Relaxed structures from a DFT study of MoI adsorbed on Mo(111)

They can include metastable forms and reference structures, such as a clean host or a free molecule. Learned potentials proposed many of the starting structures, and made any amorphous part.

A slab (IMo85), relaxed in rev-vdW-DF2 with the first 42 atoms held:
86
Lattice="11.7814 0 0 -5.8907 10.203 0 0 0 25" pbc="T T F"
Mo 9.257 0.486 6
Mo 1.683 1.943 6
Mo 5.891 3.401 6
Mo -1.683 4.859 6
Mo 2.525 6.316 6
Mo 6.732 7.774 6
Mo -0.841 9.231 6
Mo 6.732 0.972 6.909
Mo -0.841 2.429 6.909
Mo 3.366 3.887 6.909
Mo 7.574 5.344 6.909
Mo 0 6.802 6.909
Mo 4.208 8.26 6.909
Mo -3.366 9.717 6.909
Mo 0 0 7.818
Mo 4.208 1.458 7.818
Mo 8.415 2.915 7.818
Mo 0.842 4.373 7.818
Mo 5.049 5.83 7.818
Mo -2.525 7.288 7.818
Mo 1.683 8.745 7.818
Mo 9.257 0.486 8.727
Mo 1.683 1.943 8.727
Mo 5.891 3.401 8.727
Mo -1.683 4.859 8.727
Mo 2.525 6.316 8.727
Mo 6.732 7.774 8.727
Mo -0.841 9.231 8.727
Mo 6.732 0.972 9.636
Mo -0.841 2.429 9.636
Mo 3.366 3.887 9.636
Mo 7.574 5.344 9.636
Mo 0 6.802 9.636
Mo 4.208 8.26 9.636
Mo -3.366 9.717 9.636
Mo 0 0 10.545
Mo 4.208 1.458 10.545
Mo 8.415 2.915 10.545
Mo 0.842 4.373 10.545
Mo 5.049 5.83 10.545
Mo -2.525 7.288 10.545
Mo 1.683 8.745 10.545
Mo 9.255 0.483 11.44
Mo 1.685 1.942 11.465
Mo 5.893 3.406 11.468
Mo -1.682 4.856 11.467
Mo 2.522 6.317 11.472
Mo 6.732 7.772 11.472
Mo -0.841 9.234 11.468
Mo 6.719 0.972 12.385
Mo -0.837 2.429 12.391
Mo 3.366 3.889 12.399
Mo 7.572 5.342 12.401
Mo -0.007 6.796 12.4
Mo 4.208 8.248 12.369
Mo -3.362 9.714 12.393
Mo 4.213 1.468 13.294
Mo 8.414 2.908 13.309
Mo 0.835 4.354 13.296
Mo 5.031 5.836 13.298
Mo -2.522 7.285 13.29
Mo 1.681 8.748 13.301
Mo 5.882 10.2 13.298
Mo 9.256 0.482 14.176
Mo 6.741 7.766 14.242
Mo 1.676 1.923 14.275
Mo 5.889 3.428 14.286
Mo -1.691 4.861 14.29
Mo 2.496 6.32 14.28
Mo -0.853 9.231 14.287
Mo 3.361 3.895 15.025
Mo 7.554 5.371 15.032
Mo -0.012 6.785 15.031
Mo -3.363 9.714 15.022
Mo 6.701 0.99 15.053
Mo -0.828 2.427 15.068
Mo 4.206 8.23 15.059
Mo -2.526 7.289 15.746
Mo 0.048 0.029 15.836
Mo 4.201 1.48 15.763
Mo 8.394 2.889 15.816
Mo 0.84 4.351 15.765
Mo 5.04 5.822 15.791
Mo 1.612 8.763 15.798
Mo 9.238 0.471 16.585
I 4.849 8.399 17.864

A slab (IMo85), relaxed in rev-vdW-DF2 with the first 42 atoms held:
86
Lattice="11.7814 0 0 -5.8907 10.203 0 0 0 25" pbc="T T F"
Mo 9.257 0.486 6
Mo 1.683 1.943 6
Mo 5.891 3.401 6
Mo -1.683 4.859 6
Mo 2.525 6.316 6
Mo 6.732 7.774 6
Mo -0.841 9.231 6
Mo 6.732 0.972 6.909
Mo -0.841 2.429 6.909
Mo 3.366 3.887 6.909
Mo 7.574 5.344 6.909
Mo 0 6.802 6.909
Mo 4.208 8.26 6.909
Mo -3.366 9.717 6.909
Mo 0 0 7.818
Mo 4.208 1.458 7.818
Mo 8.415 2.915 7.818
Mo 0.842 4.373 7.818
Mo 5.049 5.83 7.818
Mo -2.525 7.288 7.818
Mo 1.683 8.745 7.818
Mo 9.257 0.486 8.727
Mo 1.683 1.943 8.727
Mo 5.891 3.401 8.727
Mo -1.683 4.859 8.727
Mo 2.525 6.316 8.727
Mo 6.732 7.774 8.727
Mo -0.841 9.231 8.727
Mo 6.732 0.972 9.636
Mo -0.841 2.429 9.636
Mo 3.366 3.887 9.636
Mo 7.574 5.344 9.636
Mo 0 6.802 9.636
Mo 4.208 8.26 9.636
Mo -3.366 9.717 9.636
Mo 0 0 10.545
Mo 4.208 1.458 10.545
Mo 8.415 2.915 10.545
Mo 0.842 4.373 10.545
Mo 5.049 5.83 10.545
Mo -2.525 7.288 10.545
Mo 1.683 8.745 10.545
Mo 6.735 7.779 11.441
Mo 9.263 0.487 11.469
Mo 1.685 1.942 11.469
Mo 5.893 3.398 11.463
Mo -1.685 4.862 11.473
Mo 2.517 6.318 11.467
Mo -0.842 9.229 11.466
Mo 6.733 0.969 12.399
Mo -0.841 2.428 12.407
Mo 3.361 3.883 12.394
Mo 7.575 5.332 12.396
Mo 0.001 6.798 12.405
Mo 4.196 8.252 12.394
Mo -3.36 9.721 12.389
Mo 4.207 1.454 13.291
Mo 8.405 2.919 13.291
Mo 0.839 4.371 13.292
Mo 5.04 5.824 13.255
Mo -2.54 7.294 13.308
Mo 1.688 8.753 13.294
Mo -5.883 10.189 13.307
Mo 6.717 7.756 14.177
Mo 9.264 0.503 14.283
Mo 1.673 1.957 14.29
Mo 5.868 3.417 14.27
Mo -1.677 4.852 14.289
Mo 2.518 6.308 14.278
Mo -0.824 9.22 14.279
Mo 6.727 0.98 15.017
Mo -0.851 2.437 15.032
Mo 3.366 3.888 15.031
Mo 0.013 6.799 15.029
Mo 4.183 8.252 15.047
Mo -3.336 9.743 15.05
Mo 7.562 5.324 15.051
Mo 0.837 4.374 15.746
Mo 4.216 1.455 15.763
Mo 8.399 2.914 15.755
Mo -2.567 7.319 15.805
Mo 1.686 8.766 15.758
Mo -5.857 10.16 15.807
Mo 5.017 5.808 15.856
Mo 6.743 7.794 16.637
I 5.423 6.319 18.602

A slab (IMo85), relaxed in rev-vdW-DF2 with the first 42 atoms held:
86
Lattice="11.7814 0 0 -5.8907 10.203 0 0 0 25" pbc="T T F"
Mo 9.257 0.486 6
Mo 1.683 1.943 6
Mo 5.891 3.401 6
Mo -1.683 4.859 6
Mo 2.525 6.316 6
Mo 6.732 7.774 6
Mo -0.841 9.231 6
Mo 6.732 0.972 6.909
Mo -0.841 2.429 6.909
Mo 3.366 3.887 6.909
Mo 7.574 5.344 6.909
Mo 0 6.802 6.909
Mo 4.208 8.26 6.909
Mo -3.366 9.717 6.909
Mo 0 0 7.818
Mo 4.208 1.458 7.818
Mo 8.415 2.915 7.818
Mo 0.842 4.373 7.818
Mo 5.049 5.83 7.818
Mo -2.525 7.288 7.818
Mo 1.683 8.745 7.818
Mo 9.257 0.486 8.727
Mo 1.683 1.943 8.727
Mo 5.891 3.401 8.727
Mo -1.683 4.859 8.727
Mo 2.525 6.316 8.727
Mo 6.732 7.774 8.727
Mo -0.841 9.231 8.727
Mo 6.732 0.972 9.636
Mo -0.841 2.429 9.636
Mo 3.366 3.887 9.636
Mo 7.574 5.344 9.636
Mo 0 6.802 9.636
Mo 4.208 8.26 9.636
Mo -3.366 9.717 9.636
Mo 0 0 10.545
Mo 4.208 1.458 10.545
Mo 8.415 2.915 10.545
Mo 0.842 4.373 10.545
Mo 5.049 5.83 10.545
Mo -2.525 7.288 10.545
Mo 1.683 8.745 10.545
Mo -0.848 9.233 11.442
Mo 9.259 0.488 11.461
Mo 1.685 1.945 11.468
Mo 5.891 3.4 11.47
Mo -1.686 4.864 11.467
Mo 2.526 6.312 11.47
Mo 6.733 7.775 11.47
Mo 6.739 0.972 12.395
Mo -0.844 2.427 12.398
Mo 3.366 3.884 12.406
Mo 7.568 5.341 12.406
Mo 0.011 6.791 12.397
Mo 4.21 8.253 12.395
Mo -3.379 9.716 12.388
Mo -0.004 0.005 13.293
Mo 4.205 1.44 13.306
Mo 8.408 2.906 13.29
Mo 0.824 4.373 13.292
Mo 5.044 5.833 13.29
Mo -2.522 7.299 13.306
Mo 1.685 8.745 13.259
Mo -0.828 9.223 14.178
Mo 9.249 0.461 14.267
Mo 1.681 1.963 14.284
Mo 5.881 3.409 14.289
Mo -1.711 4.857 14.282
Mo 2.524 6.319 14.284
Mo 6.712 7.763 14.288
Mo 6.748 0.971 15.05
Mo -0.858 2.423 15.018
Mo 3.354 3.901 15.027
Mo 7.56 5.332 15.029
Mo 4.197 8.262 15.032
Mo -3.413 9.726 15.048
Mo 0.007 6.784 15.054
Mo 5.037 5.829 15.744
Mo 11.769 0.018 15.764
Mo 4.197 1.402 15.805
Mo 8.411 2.902 15.757
Mo 0.815 4.367 15.755
Mo -2.521 7.334 15.806
Mo 1.706 8.74 15.858
Mo -0.872 9.228 16.638
I 1.065 8.84 18.608
